Relaxed structures from a DFT study of S substituting for Si at the Σ11 (113)[1-10] symmetric tilt grain boundary in fluorite CoSi2

They can include metastable forms and reference structures, such as a clean host or a free molecule. Learned potentials proposed many of the starting structures, and made any amorphous part.

A slab (Co60SSi119, net moment 1.5 μB), relaxed in r2SCAN with the first 26 atoms held:
180
Lattice="9.3966 6.233 0 -5.638 6.233 0 0 0 36.9" pbc="T T F"
Si 1.898 6.158 16.86
Si 3.777 12.391 16.86
Si -1.894 6.297 16.988
Si 5.623 6.297 16.988
Co -0.006 2.196 17.152
Co 1.874 8.429 17.152
Si -3.769 4.502 17.34
Si 3.748 4.502 17.34
Si -0.004 4.662 17.339
Si 1.875 10.895 17.339
Co -3.834 6.801 18.39
Co 3.683 6.801 18.39
Co 0.057 6.857 18.439
Co 7.574 6.857 18.439
Si -1.757 2.994 18.504
Si 1.75 2.966 18.503
Si 0.123 9.226 18.504
Si 3.63 9.199 18.503
Si -3.775 4.689 19.567
Si 3.742 4.689 19.567
Si 0.009 4.753 19.599
Si 1.889 10.986 19.599
Si -1.894 6.41 19.857
Si 5.624 6.41 19.857
Si 0.006 0.122 19.954
Si 1.886 6.355 19.954
Si 1.984 9.595 6.426
Si 0.091 4.039 6.563
S 0.116 8.319 6.576
Co 7.557 5.58 6.881
Co 0.055 6.169 7.17
Si 2.013 1.673 7.308
Si 7.5 7.822 7.3
Si 3.627 7.92 7.27
Si 2.147 6.014 7.944
Si -2.005 6.031 8.02
Si 5.711 6.138 8.008
Si 3.762 12.44 7.981
Co 0.093 2.323 8.179
Co -1.59 8.325 8.154
Co 5.56 8.403 8.31
Co 1.604 8.264 8.361
Si -3.763 4.423 8.729
Si 3.777 4.361 8.736
Si 1.862 10.612 8.777
Si 0.017 4.54 8.904
Si -1.885 2.741 9.546
Si 1.962 2.731 9.575
Si 3.649 8.942 9.568
Si -0.018 8.976 9.733
Co 5.616 4.992 9.947
Co 3.751 11.239 9.912
Co -1.905 4.986 10.012
Co 1.948 4.962 10.005
Si -0.001 1.064 10.318
Si 1.864 7.232 10.409
Si -1.865 7.265 10.355
Si 5.621 7.285 10.35
Si 7.512 5.576 11.124
Si -3.792 5.55 11.17
Si 0.018 5.567 11.186
Si 3.784 5.576 11.197
Co 1.882 1.593 11.54
Co 7.52 7.828 11.543
Co -0.023 7.812 11.635
Co 3.752 7.841 11.576
Si -1.893 3.858 11.997
Si 1.885 3.859 12.002
Si 5.627 3.875 12.001
Si 3.77 10.116 11.953
Si 0.001 2.152 12.778
Si -1.899 8.385 12.825
Si 1.875 8.394 12.801
Si 5.638 8.39 12.792
Co -0.003 4.45 13.149
Co 1.884 10.705 13.12
Co -3.767 4.447 13.185
Co 3.758 4.447 13.191
Si -3.768 6.72 13.583
Si -0.001 6.707 13.639
Si 3.752 6.724 13.6
Si 7.523 6.728 13.584
Si 3.746 11.263 14.342
Si -1.882 5.026 14.355
Si 1.873 5.029 14.356
Si 5.648 5.031 14.355
Co 0 1.045 14.865
Co -1.892 7.263 14.883
Co 1.877 7.281 14.878
Co 5.642 7.265 14.866
Si -0.008 3.343 15.075
Si 3.76 3.31 15.143
Si 5.639 9.542 15.136
Si 1.871 9.589 15.064
Si 3.828 7.828 16.05
Si 1.941 1.593 16.058
Si -0.084 7.849 16.072
Si 7.44 7.847 16.063
Co -1.858 3.927 16.402
Co 1.846 3.879 16.388
Co 5.661 3.928 16.399
Co 3.726 10.112 16.383
Co 1.869 4.015 20.518
Co -1.877 4.078 20.499
Co 5.641 4.078 20.499
Co 3.748 10.249 20.518
Si 1.878 1.737 20.759
Si -0.006 7.999 20.758
Si 3.758 7.971 20.759
Si 7.511 7.999 20.757
Si -0.013 3.453 21.746
Si 3.764 3.459 21.744
Si 1.866 9.686 21.746
Si 5.643 9.692 21.744
Co -0.004 1.18 21.95
Co -1.882 7.415 21.93
Co 1.876 7.413 21.95
Co 5.636 7.415 21.931
Si -1.888 5.171 22.521
Si 1.877 5.163 22.51
Si 5.63 5.171 22.521
Si 3.756 11.397 22.51
Si -3.758 6.849 23.203
Si 3.76 6.849 23.204
Si -0.006 6.861 23.221
Si 7.511 6.861 23.221
Co -3.765 4.593 23.724
Co -0.001 4.601 23.704
Co 3.752 4.593 23.724
Co 1.878 10.834 23.704
Si -0.01 2.301 24.013
Si -1.891 8.521 24.03
Si 1.869 8.534 24.013
Si 5.626 8.521 24.03
Si -1.874 4.027 24.89
Si 1.869 4.009 24.887
Si 5.643 4.027 24.89
Si 3.748 10.242 24.886
Co 1.844 1.705 25.225
Co 3.723 7.938 25.225
Co 0.012 7.976 25.239
Co 7.529 7.976 25.238
Si -3.77 5.705 25.712
Si 0.033 5.728 25.675
Si 3.747 5.705 25.711
Si 7.55 5.728 25.675
Si -1.886 7.407 26.418
Si 5.631 7.407 26.418
Si -0.024 1.166 26.504
Si 1.855 7.399 26.505
Co 1.842 5.125 26.946
Co -1.815 5.177 26.905
Co 5.702 5.176 26.904
Co 3.721 11.358 26.945
Si 1.808 2.824 27.177
Si -1.876 2.875 27.232
Si 0.004 9.108 27.233
Si 3.687 9.057 27.177
Si -3.681 4.613 28.015
Si 3.836 4.613 28.015
Si -0.067 4.549 28.167
Si 1.812 10.782 28.167
Co -1.944 8.599 28.337
Co 5.573 8.599 28.337
Co -0.043 2.296 28.574
Co 1.837 8.53 28.575
Si 0.012 0.059 28.933
Si -1.862 6.331 28.94
Si 1.892 6.292 28.934
Si 5.656 6.331 28.939
Co 1.912 3.968 29.232
Co 3.792 10.201 29.231
Si -0.124 8.045 29.568
Si 7.394 8.044 29.568
Si 1.912 1.696 29.654
Si 3.792 7.929 29.655
Co -3.76 5.688 29.97
Co 3.758 5.688 29.97
Si 3.923 3.504 30.416
Si 5.802 9.736 30.416
